Relaxed crystal structures

HoNi2Al5 (Immm), relaxed in r2SCAN:
{"group": "Immm", "cell": {"a": 3.88, "b": 7.065, "c": 9.341}, "sites": [["Ho", "2a", 0, 0, 0], ["Ni", "4j", 0.5, 0, 0.2542], ["Al", "2d", 0.5, 0, 0.5], ["Al", "8l", 0, 0.189, 0.342]]}

Ho8Ni16Al40C (Fmmm), no spin, relaxed in r2SCAN:
{"group": "Fmmm", "cell": {"a": 15.609, "b": 14.194, "c": 18.626}, "sites": [["C", "4a", 0, 0, 0], ["Ho", "8i", 0, 0, 0.2504], ["Ho", "8d", 0.25, 0, 0.25], ["Ho", "16o", 0.1265, 0.2569, 0], ["Ni", "16n", 0.1296, 0, 0.1261], ["Ni", "16n", 0.3751, 0, 0.1231], ["Ni", "16m", 0, 0.249, 0.1258], ["Ni", "16j", 0.25, 0.25, 0.1271], ["Al", "8g", 0.1294, 0, 0], ["Al", "8g", 0.3745, 0, 0], ["Al", "8c", 0, 0.25, 0.25], ["Al", "8f", 0.25, 0.25, 0.25], ["Al", "16m", 0, 0.0927, 0.0854], ["Al", "16m", 0, 0.4059, 0.079], ["Al", "32p", 0.2502, 0.0952, 0.0794], ["Al", "32p", 0.126, 0.1567, 0.171], ["Al", "32p", 0.3753, 0.1558, 0.1706]]}

HoNi2Al5 (Immm), relaxed in revTPSS:
{"group": "Immm", "cell": {"a": 3.855, "b": 7.089, "c": 9.295}, "sites": [["Ho", "2a", 0, 0, 0], ["Ni", "4j", 0.5, 0, 0.2521], ["Al", "2d", 0.5, 0, 0.5], ["Al", "8l", 0, 0.1892, 0.3428]]}
